Relaxed structures from a DFT study of one added water molecule (whole or as two hydroxyls) in amorphous In-Ga-Zn oxide (In:Ga:Zn = 1:2:1)

They can include metastable forms and reference structures, such as a clean host or a free molecule. Learned potentials proposed many of the starting structures, and made any amorphous part.

A periodic cell (Ga36H2In18O100Zn18), relaxed in r2SCAN:
174
Lattice="12.8074 0 0 0 12.8074 0 0 0 12.8074" pbc="T T T"
O 4.064 8.504 0.138
O 11.537 10.147 0.234
O 10.293 0.009 0.297
O 8.524 2.381 0.279
Ga 1.34 5.69 0.322
Zn 5.825 9.473 0.468
In 4.72 6.175 0.646
O 5.564 11.432 0.635
O 2.731 1.774 0.679
O 6.901 6.586 0.71
Ga 8.551 12.188 0.662
Ga 11.073 5.624 0.804
O 8.626 10.316 0.774
O 0.429 12.709 0.84
O 11.175 7.54 0.981
O 5.699 1.52 1.143
O 1.079 9.196 1.279
O 2.706 6.242 1.447
Zn 11.775 1.154 1.484
O 12.765 5.315 1.517
In 4.279 2.961 1.559
O 9.577 4.997 1.671
Ga 2.022 0.472 1.781
Ga 9.159 3.155 1.835
In 12.507 10.85 1.986
O 5.263 4.72 2.073
Zn 8.115 6.287 2.099
O 6.471 9.037 2.239
O 7.918 12.764 2.254
Ga 8.198 9.535 2.405
In 5.741 12.545 2.496
O 10.694 2.39 2.588
In 2.471 8.008 2.56
O 3.488 12.553 2.653
O 9.028 7.912 2.809
Ga 10.858 7.863 2.807
O 11.361 12.428 2.942
O 0.848 1.25 3.081
O 7.967 3.003 3.208
O 11.47 9.491 3.34
O 3.324 2.797 3.435
Zn 0.38 5.646 3.38
O 3.331 9.698 3.372
Zn 9.491 12.615 3.397
O 4.498 7.116 3.584
O 1.003 11.418 3.554
Ga 5.497 5.476 3.687
O 8.911 10.608 3.795
O 7.334 5.789 3.887
O 11.576 6.628 3.949
Ga 2.797 11.383 3.944
Ga 1.581 2.673 3.989
In 5.243 9.084 3.977
O 0.199 3.879 4.143
O 6.065 11.044 4.125
O 5.798 1.104 4.195
Ga 11.369 2.942 4.197
O 1.656 6.89 4.302
Ga 12.688 12.731 4.347
Ga 7.475 1.739 4.483
Zn 8.34 4.273 4.648
Ga 10.563 10.119 4.838
O 8.932 0.733 5.013
O 10.241 4.189 5.016
O 4.619 4.781 5.147
Zn 3.379 6.324 5.115
O 11.909 1.467 5.213
In 4.079 1.755 5.19
Ga 7.649 10.432 5.233
Zn 7.874 7.026 5.284
O 6.865 8.66 5.365
O 3.553 12.375 5.391
Ga 10.944 5.806 5.509
O 11.444 11.574 5.566
O 2.017 2.171 5.705
O 7.207 3.112 5.814
O 1.476 9.601 5.971
Zn 5.154 11.497 5.988
O 9.612 6.928 6.091
In 0.566 7.69 6.064
O 9.227 9.802 6.145
H 0.176 3.725 6.198
O 11.69 8.995 6.216
O 4.489 9.609 6.201
O 0.921 12.396 6.152
O 6.977 11.531 6.528
In 10.444 0.567 6.578
O 12.413 5.918 6.586
Ga 0.078 10.737 6.622
O 6.905 6.098 6.818
O 3.887 7.145 6.798
Ga 0.619 1.434 6.891
In 5.679 4.348 6.934
Ga 10.076 8.444 7.023
O 12.734 3.337 7.054
Ga 2.927 9.085 7.139
O 4.614 2.462 7.192
In 5.82 8.077 7.234
Zn 2.704 12.442 7.202
Zn 7.839 2.451 7.517
O 9.721 2.275 7.692
O 1.728 7.762 7.941
O 12.07 0.75 7.968
O 2.031 4.78 8.043
Zn 2.828 3.014 8.05
Ga 7.629 12.098 8.097
O 4.668 12.318 8.143
O 9.432 12.285 8.081
O 2.025 1.231 8.191
Ga 0.177 4.853 8.204
O 2.611 10.649 8.239
Ga 3.161 6.246 8.321
Ga 7.905 5.951 8.499
O 12.66 10.421 8.532
O 7.299 4.044 8.579
O 4.744 5.224 8.607
O 7.458 7.813 8.597
O 7.106 1.014 8.674
O 9.751 5.566 8.664
Zn 10.348 3.717 8.781
O 10.134 8.606 8.832
O 4.649 8.968 8.815
Ga 4.335 10.799 9.109
In 5.058 1.319 9.165
Zn 9.535 1.006 9.278
O 12.531 6.192 9.383
O 7.158 10.896 9.414
H 2.151 0.288 9.54
O 12.133 3.494 9.628
Zn 12.447 1.424 9.685
Ga 11.324 9.796 9.664
Ga 1.329 10.794 9.697
O 3.71 2.805 9.935
In 8.185 9.193 9.976
O 3.068 6.748 10.122
In 1.125 7.55 10.118
In 10.641 6.71 10.225
O 2.323 12.355 10.197
O 9.31 2.791 10.427
Ga 7.815 3.823 10.398
O 7.82 5.664 10.521
In 4.804 4.553 10.591
O 10.791 0.653 10.701
In 4.479 8.254 10.814
O 11.98 8.483 10.833
O 1.998 9.425 10.758
O 10.014 10.559 10.76
O 4.696 10.716 10.911
O 12.79 11.504 11.017
Zn 6.566 11.788 10.976
O 5.221 0.564 11.224
O 0.866 1.535 11.186
O 6.377 3.082 11.227
O 5.373 6.374 11.439
O 9.126 7.809 11.413
Ga 12.178 3.84 11.468
O 6.614 8.735 11.476
In 2.465 2.773 11.671
Ga 11.073 11.821 11.689
O 11.087 5.337 11.805
Ga 7.275 6.948 11.768
O 1.107 4.346 11.892
Ga 1.202 12.649 11.866
O 7.753 0.115 11.969
Ga 9.96 1.81 11.993
O 0.908 7.203 12.221
Ga 4.315 12.056 12.215
Ga 6.705 1.655 12.431
O 3.889 4.189 12.526
Zn 9.838 9.225 12.532
O 11.425 2.677 12.705
Zn 2.474 9.699 12.683
Ga 12.544 8.517 12.771
O 2.615 11.722 12.781

A periodic cell (Ga36H2In18O100Zn18), relaxed in HSE06:
174
Lattice="12.8074 0 0 0 12.8074 0 0 0 12.8074" pbc="T T T"
O 4.067 8.522 0.098
O 11.561 10.139 0.241
O 10.301 0.011 0.285
O 8.543 2.381 0.287
Ga 1.342 5.709 0.319
Zn 5.806 9.483 0.463
In 4.72 6.142 0.639
O 5.561 11.442 0.647
O 2.735 1.787 0.697
O 6.889 6.561 0.709
Ga 8.559 12.193 0.657
Ga 11.085 5.629 0.804
O 8.64 10.326 0.768
O 0.447 12.706 0.848
O 11.192 7.535 0.983
O 5.705 1.524 1.148
O 1.093 9.189 1.284
O 2.717 6.278 1.422
Zn 11.774 1.139 1.485
O 12.777 5.329 1.516
In 4.288 2.95 1.577
O 9.586 4.996 1.658
Ga 2.027 0.478 1.787
Ga 9.175 3.158 1.839
In 12.513 10.846 1.99
O 5.235 4.719 2.091
Zn 8.118 6.287 2.099
O 6.476 9.047 2.229
O 7.92 12.751 2.248
Ga 8.203 9.541 2.39
In 5.748 12.545 2.499
O 10.714 2.402 2.58
In 2.462 8.012 2.571
O 3.488 12.541 2.646
O 9.033 7.92 2.776
Ga 10.857 7.869 2.797
O 11.363 12.42 2.943
O 0.859 1.24 3.093
O 7.986 2.992 3.211
O 11.46 9.495 3.338
O 3.335 2.775 3.449
Zn 0.376 5.646 3.388
O 3.334 9.687 3.382
Zn 9.484 12.605 3.406
O 4.506 7.12 3.597
O 1.003 11.412 3.556
Ga 5.501 5.481 3.695
O 8.899 10.6 3.796
O 7.338 5.785 3.893
O 11.568 6.633 3.938
Ga 2.799 11.379 3.933
Ga 1.592 2.659 3.997
In 5.251 9.08 3.958
O 0.218 3.871 4.135
O 6.057 11.032 4.128
O 5.8 1.098 4.196
Ga 11.384 2.947 4.19
O 1.657 6.903 4.302
Ga 12.688 12.727 4.347
Ga 7.472 1.741 4.486
Zn 8.344 4.26 4.652
Ga 10.559 10.121 4.835
O 8.929 0.737 5.014
O 10.255 4.196 4.999
Zn 3.391 6.341 5.127
O 11.905 1.468 5.205
In 4.081 1.734 5.196
O 4.629 4.795 5.156
Ga 7.639 10.415 5.233
Zn 7.851 7.014 5.314
O 6.842 8.652 5.372
O 3.55 12.365 5.387
Ga 10.943 5.814 5.496
O 11.437 11.572 5.565
O 2.021 2.153 5.705
O 7.205 3.108 5.818
O 1.456 9.6 5.98
Zn 5.142 11.464 5.996
O 9.608 6.918 6.095
In 0.56 7.696 6.066
O 9.223 9.78 6.123
H 0.184 3.734 6.194
O 11.684 8.989 6.214
O 4.467 9.587 6.216
O 0.903 12.396 6.157
O 6.967 11.495 6.539
In 10.446 0.591 6.566
O 12.412 5.926 6.571
Ga 0.063 10.737 6.623
O 6.89 6.087 6.838
O 3.894 7.126 6.827
Ga 0.618 1.439 6.89
In 5.67 4.344 6.938
O 12.748 3.351 7.049
Ga 10.075 8.438 7.015
Ga 2.904 9.088 7.146
O 4.611 2.457 7.183
In 5.796 8.084 7.24
Zn 2.688 12.437 7.197
Zn 7.827 2.446 7.531
O 9.713 2.287 7.691
O 1.719 7.761 7.925
O 12.059 0.782 7.964
O 9.43 12.308 8.046
Zn 2.836 3.012 8.068
O 2.031 4.779 8.06
Ga 7.635 12.093 8.087
O 2.015 1.233 8.191
Ga 0.184 4.867 8.197
O 2.586 10.641 8.244
O 4.642 12.303 8.151
Ga 3.168 6.232 8.336
Ga 7.89 5.949 8.511
O 12.633 10.435 8.534
O 7.294 4.041 8.59
O 4.73 5.18 8.628
O 7.428 7.806 8.592
O 7.075 0.997 8.654
O 9.734 5.574 8.696
Zn 10.345 3.723 8.792
O 10.111 8.616 8.82
O 4.65 8.978 8.835
Ga 4.289 10.796 9.129
In 5.04 1.294 9.155
Zn 9.577 1.005 9.257
O 12.529 6.208 9.37
O 7.22 10.904 9.429
H 2.148 0.282 9.532
O 12.139 3.511 9.63
Zn 12.468 1.445 9.688
Ga 11.305 9.785 9.658
Ga 1.297 10.804 9.697
O 3.723 2.782 9.953
In 8.162 9.164 9.966
O 3.058 6.783 10.109
In 1.12 7.561 10.109
In 10.648 6.715 10.231
O 2.314 12.348 10.18
O 9.313 2.799 10.429
Ga 7.823 3.826 10.4
O 7.792 5.663 10.524
In 4.834 4.515 10.603
O 10.797 0.672 10.698
In 4.497 8.232 10.81
O 11.963 8.478 10.824
O 1.948 9.438 10.755
O 10.032 10.571 10.766
O 4.71 10.732 10.91
Zn 6.575 11.821 10.948
O 12.79 11.534 11.022
O 5.228 0.567 11.217
O 0.899 1.537 11.188
O 6.4 3.093 11.253
O 5.353 6.349 11.445
O 9.123 7.816 11.397
Ga 12.193 3.857 11.467
O 6.61 8.71 11.467
In 2.475 2.778 11.69
Ga 11.078 11.842 11.674
O 11.102 5.349 11.805
Ga 7.263 6.937 11.775
O 1.121 4.349 11.905
Ga 1.215 12.655 11.87
O 7.752 0.126 11.981
Ga 9.97 1.828 11.987
O 0.897 7.205 12.205
Ga 4.333 12.061 12.214
Ga 6.722 1.663 12.447
O 3.908 4.169 12.532
Zn 9.848 9.252 12.5
O 11.438 2.685 12.687
Zn 2.477 9.706 12.667
Ga 12.549 8.517 12.775
O 2.63 11.735 12.763

A periodic cell (Ga36In18O99Zn18), relaxed in r2SCAN:
171
Lattice="12.8074 0 0 0 12.8074 0 0 0 12.8074" pbc="T T T"
O 11.486 2.494 0.029
O 4.032 8.363 0.186
O 11.585 10.169 0.15
Ga 1.3 5.587 0.32
O 10.213 12.697 0.286
O 8.672 2.455 0.441
Zn 5.817 9.377 0.463
In 4.706 6.1 0.559
Ga 8.464 12.086 0.612
O 6.873 6.554 0.68
O 8.582 10.229 0.731
O 5.583 11.351 0.659
O 2.667 1.831 0.761
Ga 11.038 5.662 0.789
O 11.109 7.595 0.889
O 0.492 12.682 0.953
O 5.657 1.526 1.17
O 1.065 9.152 1.212
O 2.687 6.131 1.412
O 12.707 5.34 1.511
Zn 11.798 1.227 1.607
In 4.238 2.975 1.589
O 9.581 5.06 1.733
Ga 2.016 0.59 1.936
Ga 9.22 3.233 2.006
In 12.511 10.85 1.982
O 5.254 4.709 2.058
Zn 8.057 6.282 2.103
O 7.851 12.732 2.193
O 6.405 9.005 2.272
In 2.541 7.972 2.427
Ga 8.128 9.515 2.386
In 5.689 12.521 2.494
Ga 10.799 7.906 2.725
O 3.44 12.527 2.7
O 10.701 2.44 2.753
O 8.977 7.913 2.785
O 11.338 12.477 2.923
O 0.788 1.305 3.176
O 7.934 3.032 3.3
Zn 0.369 5.735 3.347
O 11.386 9.543 3.263
Zn 9.443 12.656 3.303
O 3.259 9.682 3.361
O 3.243 2.764 3.453
O 4.458 7.117 3.553
O 0.93 11.419 3.607
Ga 5.467 5.492 3.662
O 8.824 10.621 3.748
O 11.542 6.697 3.849
O 7.296 5.787 3.893
In 5.162 9.088 4.008
Ga 2.721 11.342 3.991
Ga 1.511 2.778 4.069
O 0.162 3.986 4.102
O 5.978 11.048 4.141
O 5.728 1.104 4.189
O 1.657 6.972 4.234
Ga 11.37 3.064 4.342
Ga 12.637 12.771 4.388
Ga 7.396 1.74 4.533
Zn 8.253 4.28 4.794
Ga 10.476 10.179 4.76
O 8.825 0.657 4.961
O 10.176 4.292 5.057
O 4.588 4.782 5.111
Zn 3.333 6.323 5.085
In 3.964 1.684 5.164
Ga 7.564 10.467 5.202
O 11.855 1.529 5.282
Zn 7.831 7.04 5.268
Ga 10.913 5.916 5.415
O 6.799 8.662 5.399
O 3.408 12.379 5.442
O 11.332 11.632 5.512
O 1.912 2.267 5.778
O 7.168 3.041 5.932
In 0.611 7.871 5.939
O 9.589 7.022 6.012
Zn 5.04 11.515 6.048
O 11.657 9.096 6.13
O 1.475 9.77 6.071
O 9.165 9.874 6.106
O 4.392 9.632 6.189
O 0.758 12.469 6.202
O 12.412 6.147 6.419
In 10.3 0.534 6.501
O 6.902 11.551 6.518
Ga 12.755 10.807 6.635
O 6.975 5.989 6.8
O 3.903 7.116 6.753
Ga 0.336 1.681 6.899
In 5.63 4.308 6.89
Ga 10.05 8.517 6.945
O 4.503 2.428 7.129
O 12.355 3.459 7.183
In 5.781 8.014 7.229
Ga 2.909 9.156 7.254
Zn 2.446 12.532 7.276
O 9.622 2.225 7.643
Zn 7.764 2.387 7.721
O 2.055 4.855 7.773
Ga 0.221 5.027 7.803
Zn 2.691 3.04 7.927
O 1.702 7.799 7.901
O 11.88 0.764 8.009
O 4.498 12.251 8.046
Ga 7.644 12.054 8.059
O 9.42 12.26 8.103
O 1.746 1.358 8.216
Ga 3.197 6.236 8.266
Zn 10.742 3.602 8.421
Ga 7.893 5.828 8.513
O 12.472 10.331 8.524
O 2.458 10.795 8.48
O 4.758 5.215 8.56
O 9.739 5.396 8.575
O 6.92 0.885 8.749
O 7.169 3.966 8.739
O 7.273 7.678 8.716
O 4.495 8.964 8.711
O 9.953 8.538 8.754
In 4.823 1.284 8.995
Ga 4.334 10.795 9.142
Zn 10.067 0.979 9.209
O 12.479 6.016 9.277
O 7.049 10.938 9.441
Zn 0.019 1.325 9.641
Ga 11.145 9.637 9.622
Ga 1.113 10.509 9.715
O 3.703 2.855 9.851
O 12.055 3.143 9.854
In 8.034 9.178 9.996
O 3.044 6.703 10.066
In 1.048 7.343 10.079
In 10.542 6.514 10.184
O 9.285 2.476 10.521
Ga 7.967 3.701 10.466
In 4.967 4.439 10.518
O 8.007 5.56 10.58
Zn 6.805 12.511 10.556
O 11.038 0.524 10.799
In 4.459 8.178 10.771
O 11.882 8.348 10.766
O 1.803 9.219 10.796
O 9.98 10.505 10.766
O 4.976 0.333 10.92
O 4.421 10.414 10.908
O 1.358 1.191 11.041
O 0.17 11.48 10.997
O 5.413 6.3 11.343
O 6.491 3.101 11.403
O 9.08 7.781 11.357
O 6.548 8.659 11.487
Ga 12.123 3.697 11.556
In 2.553 2.734 11.66
Ga 7.292 6.87 11.735
Ga 11.127 11.704 11.703
O 11.045 5.228 11.822
O 1.078 4.185 11.964
O 7.714 0.298 12.065
Ga 10.018 1.63 12.055
Ga 4.459 11.854 12.121
Ga 1.244 12.546 12.069
O 0.816 7.059 12.178
O 3.958 4.137 12.474
Zn 9.837 9.148 12.514
Zn 2.5 9.623 12.613
O 2.706 11.601 12.639
Ga 12.566 8.484 12.684
Ga 6.947 1.895 12.762

A periodic cell (Ga36H2In18O100Zn18), relaxed in r2SCAN:
174
Lattice="12.8074 0 0 0 12.8074 0 0 0 12.8074" pbc="T T T"
O 10.08 0.14 0.146
Ga 12.596 8.347 0.121
O 4.159 8.5 0.248
O 8.509 2.641 0.331
Ga 1.603 5.503 0.368
Zn 5.967 9.522 0.417
O 11.476 9.851 0.458
Ga 8.321 12.262 0.522
O 6.999 6.562 0.719
O 8.533 10.411 0.706
O 5.604 11.452 0.659
O 0.366 12.573 0.738
O 2.623 1.85 0.752
In 4.758 6.391 0.815
Ga 11.264 5.477 0.91
O 5.579 1.7 1.194
O 11.432 7.309 1.211
Zn 11.778 1.189 1.324
O 1.128 9.193 1.359
Ga 1.978 0.366 1.607
In 4.096 3.11 1.606
O 0.163 5.032 1.557
O 2.748 6.289 1.654
O 9.722 5.012 1.826
Ga 9.183 3.228 1.922
O 5.294 4.753 2.047
In 12.487 10.791 1.978
Zn 8.263 6.328 2.067
O 7.836 0.064 2.158
O 6.566 8.993 2.188
Ga 8.274 9.568 2.361
In 5.678 12.644 2.434
O 10.716 2.399 2.526
O 3.429 12.611 2.628
In 2.42 8.036 2.681
O 0.703 1.268 2.849
O 9.131 7.958 2.781
O 11.24 12.392 2.762
Ga 10.958 7.852 2.902
O 7.962 2.982 3.248
Zn 9.387 12.587 3.295
Zn 0.453 5.592 3.393
O 3.35 9.74 3.374
O 3.208 2.889 3.506
O 11.6 9.461 3.474
O 4.59 7.151 3.572
O 0.952 11.512 3.603
Ga 5.59 5.515 3.656
O 9.013 10.611 3.753
Ga 1.456 2.567 3.908
O 7.424 5.796 3.861
In 5.309 9.114 3.881
Ga 2.763 11.411 3.89
O 6.183 11.061 3.998
Ga 12.49 0.01 4.085
Ga 11.319 2.997 4.139
O 11.69 6.625 4.063
O 5.757 1.061 4.22
O 0.182 3.851 4.263
O 1.691 6.84 4.386
Ga 7.44 1.709 4.497
Zn 8.313 4.252 4.693
O 8.863 0.631 4.984
O 11.774 1.446 5.05
O 10.214 4.225 5.003
Ga 10.72 10.112 4.966
O 4.728 4.848 5.117
Zn 3.439 6.296 5.081
In 4.011 1.763 5.169
Zn 7.982 7.059 5.192
O 6.977 8.678 5.24
Ga 7.763 10.43 5.161
O 3.591 12.313 5.337
O 1.85 1.775 5.53
Ga 10.917 5.824 5.564
O 11.669 11.629 5.573
Zn 5.29 11.539 5.7
O 7.21 3.069 5.833
O 1.551 9.46 5.939
H 12.771 3.58 6.146
O 9.638 7.015 6.106
In 0.517 7.63 6.097
O 4.606 9.591 6.1
O 9.297 9.885 6.167
O 11.7 9.039 6.348
In 10.459 0.576 6.489
O 6.994 11.434 6.503
O 12.312 5.968 6.711
O 3.957 7.149 6.797
Ga 0.138 10.523 6.757
In 5.693 4.348 6.938
O 6.904 6.167 6.865
O 1.256 11.988 6.854
Ga 1.046 0.974 6.977
O 4.511 2.584 6.987
O 12.336 3.489 7.017
Ga 3.028 8.871 6.966
In 5.978 8.128 7.104
Zn 3.119 11.78 7.168
H 12.192 2.488 7.324
Ga 9.865 8.492 7.252
O 9.677 2.255 7.646
Zn 7.741 2.397 7.562
O 12.192 1.148 7.753
O 1.888 4.814 7.934
O 1.748 7.652 7.955
Ga 7.814 11.975 7.99
O 9.618 12.184 7.998
Zn 3.053 3.288 8.125
Ga 0.073 4.907 8.233
O 8.006 8.072 8.242
O 2.095 1.581 8.324
Ga 3.079 6.231 8.27
O 3.11 10.159 8.316
O 4.676 12.259 8.297
Ga 8.005 6.059 8.427
O 7.301 4.067 8.51
O 4.519 4.993 8.579
O 9.795 5.618 8.678
O 0.117 10.173 8.666
O 7.406 0.855 8.757
Zn 10.179 3.728 8.802
O 5.291 8.767 8.938
O 10.405 8.681 8.987
Ga 5.013 10.606 9.133
Zn 9.404 1.021 9.19
O 7.025 11.02 9.417
In 3.537 0.775 9.55
O 12.507 6.139 9.529
Ga 1.758 10.431 9.544
Zn 12.493 1.497 9.639
O 12.018 3.501 9.576
Ga 11.574 9.855 9.949
In 8.166 9.283 10.015
O 3.12 6.623 10.126
O 3.487 2.884 10.168
O 2.151 12.086 10.155
Zn 6.574 0.067 10.347
O 7.665 5.836 10.341
In 10.638 6.81 10.28
In 1.142 7.377 10.287
O 9.129 2.962 10.444
Ga 7.593 3.965 10.361
O 10.705 0.839 10.544
In 4.481 4.673 10.717
O 9.908 10.575 10.785
In 4.449 8.233 10.861
O 2.072 9.199 10.874
O 4.549 10.45 10.912
O 12.046 8.398 11.044
O 4.851 0.464 11.13
O 12.436 11.353 11.053
O 0.806 1.319 11.178
O 6.241 3.345 11.419
Ga 12.032 3.951 11.387
O 9.114 7.841 11.448
O 6.651 8.73 11.477
Ga 10.815 12.051 11.507
O 5.325 6.368 11.57
Ga 1.095 12.36 11.717
In 2.176 2.75 11.778
O 0.953 4.385 11.768
Ga 7.283 6.972 11.781
O 7.578 0.481 11.948
Ga 9.824 1.964 11.932
O 10.98 5.386 11.89
Ga 4.37 11.822 12.158
O 1.048 7.076 12.383
Zn 9.82 9.319 12.502
O 11.378 2.691 12.618
Ga 6.763 2.054 12.685
O 3.414 4.432 12.708
Zn 2.522 9.63 12.787
O 2.619 11.675 12.805

A periodic cell (Ga36H2In18O100Zn18), relaxed in HSE06:
174
Lattice="12.8074 0 0 0 12.8074 0 0 0 12.8074" pbc="T T T"
O 10.076 0.138 0.123
Ga 12.601 8.35 0.12
O 4.163 8.482 0.222
O 8.517 2.627 0.33
Ga 1.595 5.514 0.379
Zn 5.948 9.514 0.42
O 11.492 9.853 0.462
Ga 8.327 12.263 0.517
O 6.983 6.553 0.713
O 8.54 10.415 0.702
O 5.582 11.446 0.666
O 0.377 12.577 0.747
O 2.629 1.856 0.761
In 4.746 6.369 0.792
Ga 11.261 5.495 0.908
O 5.584 1.709 1.195
O 11.433 7.321 1.206
Zn 11.777 1.184 1.325
O 1.135 9.184 1.365
Ga 1.979 0.375 1.615
In 4.103 3.107 1.616
O 0.156 5.058 1.563
O 2.75 6.315 1.641
O 9.712 5.015 1.797
Ga 9.194 3.231 1.913
In 12.491 10.79 1.979
O 5.269 4.766 2.059
Zn 8.253 6.335 2.066
O 7.832 0.045 2.152
O 6.565 9.001 2.189
Ga 8.27 9.579 2.353
In 5.679 12.643 2.429
O 10.733 2.421 2.517
O 3.428 12.595 2.619
In 2.415 8.038 2.69
O 9.132 7.971 2.743
O 11.24 12.389 2.759
O 0.712 1.263 2.861
Ga 10.951 7.865 2.891
O 7.98 2.974 3.24
Zn 9.378 12.575 3.306
Zn 0.441 5.595 3.409
O 3.349 9.729 3.387
O 3.218 2.868 3.509
O 11.584 9.47 3.469
O 4.59 7.163 3.59
O 0.953 11.511 3.597
Ga 5.588 5.531 3.659
O 8.998 10.605 3.757
Ga 1.466 2.557 3.92
O 7.422 5.799 3.871
In 5.311 9.114 3.874
Ga 2.765 11.407 3.884
O 11.669 6.63 4.048
O 6.176 11.049 3.996
Ga 12.488 0.005 4.079
Ga 11.33 2.997 4.135
O 5.761 1.061 4.208
O 0.195 3.842 4.262
O 1.686 6.856 4.388
Ga 7.439 1.713 4.493
Zn 8.323 4.243 4.679
O 8.87 0.651 4.982
O 11.771 1.442 5.041
O 10.228 4.232 4.988
Ga 10.729 10.111 4.973
O 4.739 4.876 5.127
Zn 3.445 6.319 5.092
In 4.018 1.75 5.168
Zn 7.958 7.047 5.231
Ga 7.761 10.414 5.164
O 6.962 8.674 5.253
O 3.594 12.304 5.333
O 1.86 1.764 5.533
Ga 10.918 5.834 5.554
O 11.67 11.63 5.573
Zn 5.291 11.513 5.698
O 7.213 3.073 5.827
O 1.55 9.461 5.957
H 12.766 3.596 6.148
O 9.633 7.003 6.12
In 0.523 7.639 6.112
O 4.602 9.585 6.118
O 9.302 9.863 6.157
O 11.708 9.039 6.343
In 10.465 0.596 6.484
O 7.006 11.437 6.492
O 12.318 5.974 6.694
O 3.957 7.151 6.82
Ga 0.138 10.527 6.76
In 5.691 4.356 6.938
O 6.891 6.178 6.896
O 1.25 11.991 6.866
Ga 1.056 0.976 6.984
O 4.517 2.604 6.957
O 12.344 3.504 7.02
Ga 3.024 8.869 6.984
In 5.967 8.132 7.113
Zn 3.113 11.769 7.166
H 12.205 2.508 7.325
Ga 9.869 8.485 7.253
O 9.681 2.264 7.644
Zn 7.746 2.407 7.559
O 12.204 1.174 7.748
O 1.893 4.813 7.946
O 1.745 7.645 7.946
Ga 7.812 11.974 7.984
O 9.612 12.199 7.968
Zn 3.071 3.285 8.132
Ga 0.083 4.926 8.227
O 2.136 1.569 8.307
Ga 3.08 6.228 8.28
O 8.005 8.075 8.257
O 3.099 10.154 8.328
O 4.663 12.248 8.309
Ga 8.003 6.07 8.446
O 7.296 4.07 8.508
O 4.509 4.972 8.593
O 7.408 0.849 8.749
O 9.786 5.623 8.706
O 0.104 10.186 8.666
Zn 10.183 3.732 8.815
O 5.291 8.773 8.938
O 10.415 8.671 8.979
Ga 5 10.603 9.14
Zn 9.402 1.02 9.172
O 7.035 11.012 9.41
O 12.515 6.154 9.523
Ga 1.743 10.434 9.545
In 3.525 0.759 9.564
Zn 12.484 1.511 9.649
O 12.023 3.517 9.584
Ga 11.572 9.846 9.948
In 8.157 9.276 10.018
O 3.122 6.655 10.117
O 3.482 2.869 10.191
O 2.144 12.082 10.157
Zn 6.577 0.062 10.341
O 7.652 5.828 10.348
In 10.646 6.817 10.281
In 1.145 7.38 10.294
O 9.124 2.96 10.444
Ga 7.593 3.961 10.355
O 10.696 0.839 10.531
In 4.491 4.643 10.725
O 9.912 10.572 10.772
In 4.471 8.217 10.856
O 2.024 9.208 10.876
O 4.543 10.43 10.917
O 12.035 8.397 11.048
O 4.847 0.436 11.118
O 12.432 11.36 11.054
O 0.827 1.317 11.171
O 6.25 3.334 11.415
Ga 12.041 3.959 11.393
O 9.111 7.845 11.435
O 6.651 8.714 11.47
Ga 10.811 12.053 11.486
O 5.316 6.346 11.561
Ga 1.093 12.359 11.721
In 2.177 2.748 11.795
O 0.958 4.374 11.798
Ga 7.284 6.965 11.783
Ga 9.828 1.965 11.923
O 10.995 5.395 11.888
O 7.565 0.473 11.955
Ga 4.362 11.809 12.156
O 1.039 7.074 12.377
Zn 9.832 9.327 12.494
O 11.381 2.685 12.599
Ga 6.77 2.05 12.687
O 3.424 4.428 12.717
Zn 2.522 9.617 12.775
O 2.614 11.667 12.792
